Relaxed surfaces of LiHg2AlSe4 (I-4)

Miller indices refer to the conventional cell with roughly a = 6.0 Å, c = 11.6 Å. A slab's termination, or an adsorbate's site, needn't be the most stable one. Unless it was free, the lattice is the bulk crystal's, which may come from another functional.

A (101) slab (6 Al, 12 Hg, 6 Li and 24 Se atoms), relaxed in r2SCAN+rVV10 with the first 22 atoms held:
48
Lattice="5.8735 0 0 0 13.2107 0 0 0 29.9233" pbc="T T F"
Se 4.453 2.071 11.483
Se 1.516 8.676 11.483
Hg 2.937 0.038 12.331
Hg 0 6.644 12.331
Se 1.663 4.676 13.047
Se 4.6 11.282 13.047
Hg 0 2.688 13.646
Hg 2.937 9.294 13.646
Se 1.421 0.592 14.463
Se 4.357 7.197 14.463
Al 2.937 5.338 14.962
Al 0 11.943 14.962
Se 4.21 3.413 15.592
Se 1.273 10.019 15.592
Li 2.937 1.383 16.277
Li 0 7.988 16.277
Se 1.516 6.065 16.744
Se 4.453 12.67 16.744
Hg 0 4.032 17.592
Hg 2.937 10.638 17.592
Se 1.663 2.065 18.308
Se 4.6 8.67 18.308
Se 1.936 7.491 7.548
Se 4.721 0.49 7.714
Hg 2.927 2.097 8.171
Hg 0.045 6.525 8.721
Se 4.584 9.65 8.95
Hg 3.185 11.71 9.04
Se 1.063 3.4 9.06
Al 2.92 8.062 9.628
Al 5.836 1.361 9.688
Se 4.103 6.027 10.345
Se 1.201 12.628 10.357
Li 2.773 3.909 10.966
Li 5.779 10.487 10.998
Hg 0.012 13.128 18.979
Hg 2.774 6.901 19.083
Se 4.372 4.667 19.676
Se 1.526 11.175 19.728
Al 2.989 2.78 20.162
Al 5.736 9.436 20.306
Se 4.03 0.676 20.831
Se 1.305 7.636 21.047
Li 0.342 5.398 21.268
Hg 0.025 2.021 21.7
Li 2.463 9.803 21.955
Se 1.883 3.546 22.16
Se 4.833 10.285 22.201

A (101) slab (3 Al, 6 Hg, 3 Li and 12 Se atoms), relaxed in r2SCAN+rVV10 with the first 10 atoms held:
24
Lattice="5.8735 0 0 -2.9368 6.6053 0 0 0 29.207" pbc="T T F"
Hg 2.937 2.65 11.615
Se 4.6 0.683 12.331
Hg 0 5.3 12.93
Se 1.421 3.203 13.747
Al 0 1.344 14.245
Se -1.663 6.025 14.876
Li 2.937 3.994 15.561
Se 4.453 2.071 16.028
Hg 2.937 0.038 16.876
Se 1.663 4.676 17.592
Se -1.515 3.572 7.249
Hg 3.552 1.379 8.161
Se 1.563 5.65 8.322
Al 0.025 3.98 8.983
Se 1.266 2.002 9.665
Li 2.928 6.518 10.199
Se -1.403 4.678 10.857
Hg 0.246 2.457 17.941
Se 1.522 0.483 19.202
Al 2.951 5.25 19.504
Se 4.109 3.165 19.943
Li 3.308 1.017 20.868
Hg 0.049 4.379 21.157
Se 1.996 5.864 21.632

A (101) slab (3 Al, 6 Hg, 3 Li and 12 Se atoms), relaxed in r2SCAN+rVV10 with the first 10 atoms held:
24
Lattice="5.8735 0 0 -2.9368 6.6053 0 0 0 29.207" pbc="T T F"
Hg 2.937 2.65 11.615
Se 4.6 0.683 12.331
Hg 0 5.3 12.93
Se 1.421 3.203 13.747
Al 0 1.344 14.245
Se -1.663 6.025 14.876
Li 2.937 3.994 15.561
Se 4.453 2.071 16.028
Hg 2.937 0.038 16.876
Se 1.663 4.676 17.592
Se -1.491 3.579 7.243
Hg 3.595 1.377 8.147
Se 1.579 5.645 8.347
Al 0.035 3.974 8.991
Se 1.286 1.999 9.653
Li 2.942 6.529 10.217
Se -1.398 4.672 10.857
Hg 0.223 2.48 17.958
Se 1.511 0.489 19.187
Al 2.948 5.258 19.508
Se 4.097 3.169 19.957
Li 3.295 1.005 20.85
Hg 0.1 4.308 21.16
Se 1.989 5.877 21.63

A (102) slab (5 Al, 10 Hg, 5 Li and 20 Se atoms), relaxed in r2SCAN+rVV10 with the first 8 atoms held:
40
Lattice="5.8735 0 0 0 16.6739 0 0 0 22.7536" pbc="T T F"
Se 1.516 6.426 11.238
Hg 0 0.061 11.402
Hg 0 4.229 11.402
Li 0 8.398 11.402
Se 1.273 10.541 11.393
Al 0 12.566 11.402
Se 1.663 2.137 11.461
Se 1.421 14.488 11.515
Se 1.591 10.495 6.784
Se 1.462 14.793 7.032
Se 1.486 1.946 7.058
Se 1.703 6.355 7.268
Li 0.304 12.573 7.357
Al 0.409 0.033 7.784
Hg 0.424 4.171 7.805
Hg 0.227 8.632 7.819
Hg 2.682 10.629 9.105
Se 4.415 0.108 9.171
Li 2.888 2.11 9.194
Hg 2.863 14.454 9.234
Se 4.169 4.253 9.333
Al 2.95 6.315 9.288
Se 4.632 12.492 9.344
Se 4.222 8.317 9.529
Se 4.374 12.684 13.271
Se 4.198 0.125 13.475
Al 2.923 2.175 13.538
Se 4.518 8.287 13.505
Hg 2.962 10.444 13.497
Se 4.387 4.083 13.603
Hg 2.708 6.1 13.598
Li 2.839 14.69 13.701
Al 0.401 8.419 15.015
Hg 0.401 12.732 15.029
Hg 0.448 0.052 15.064
Li 0.243 4.261 15.395
Se 1.729 2.275 15.545
Se 1.465 10.359 15.745
Se 1.378 6.488 15.814
Se 1.673 14.671 15.965

A (103) slab (4 Al, 8 Hg, 4 Li and 16 Se atoms), relaxed in r2SCAN+rVV10 with the first 12 atoms held:
32
Lattice="5.8735 0 0 -2.9368 10.6126 0 0 0 26.826" pbc="T T F"
Se 1.421 1.073 11.24
Hg 0 3.299 11.57
Se 1.663 5.322 12.035
Hg 0 7.386 12.388
Se 1.516 9.572 12.659
Li 2.937 0.86 13.207
Se 4.21 2.964 13.619
Al 2.937 4.948 14.026
Se -1.516 6.81 14.514
Hg 2.937 9.035 14.844
Se 1.663 0.446 15.31
Hg 0 2.51 15.663
Se 1.244 2.095 6.947
Se 1.455 5.91 7.701
Al 0.37 3.886 8.059
Se 1.745 10.157 8.664
Hg 2.818 1.392 8.834
Hg 0.394 7.93 8.849
Se 4.366 3.736 9.45
Li 2.906 5.728 9.777
Se -1.729 7.828 10.399
Al 2.918 9.886 10.724
Se 1.38 4.798 15.859
Li -0.082 6.747 16.667
Se 1.326 8.843 16.981
Al 2.961 0.261 17.339
Hg 3.182 4.923 17.596
Se 4.235 2.239 17.751
Hg 3.457 8.495 18.491
Se -1.173 6.285 18.972
Li -0.024 1.36 19.299
Se -1.055 10.524 19.421

A (105) slab (5 Al, 10 Hg, 5 Li and 20 Se atoms), relaxed in r2SCAN+rVV10 with the first 17 atoms held:
40
Lattice="5.8735 0 0 -2.9368 15.831 0 0 0 26.3818" pbc="T T F"
Al 2.937 14.213 10.911
Se 1.663 9.543 11.237
Li 2.937 4.935 11.46
Se 1.421 0.102 11.775
Hg 0 11.489 12.009
Se 4.21 6.908 12.298
Hg 0 2.211 12.558
Se 1.516 13.571 12.726
Al 2.937 8.765 13.107
Se 1.663 4.095 13.432
Li 0 15.318 13.655
Se -1.516 10.485 13.97
Hg 0 6.041 14.204
Se 4.21 1.46 14.494
Hg 2.937 12.594 14.753
Se 1.516 8.123 14.922
Al 2.937 3.317 15.302
Se 1.654 2.161 7.852
Li 5.381 1.164 8.595
Se 1.719 14.667 8.907
Al 0.709 3.718 9.286
Se 1.759 5.774 9.304
Hg 2.7 0.382 9.52
Li 2.17 11.497 9.689
Se -1.509 12.507 10.036
Se 4.611 3.112 10.351
Hg 0.36 7.278 10.784
Se -1.105 14.401 15.599
Li -0.031 9.857 16.039
Se 4.444 4.953 16.194
Hg 0.103 0.427 16.286
Hg 3.409 7.369 16.555
Se 1.437 11.768 16.779
Se 1.37 2.817 17.08
Al 0.161 13.622 17.574
Hg 2.997 1.196 17.986
Se -1.113 8.787 18.109
Hg -2.018 11.121 18.313
Se 1.743 15.303 18.469
Se -1.344 13.314 19.326
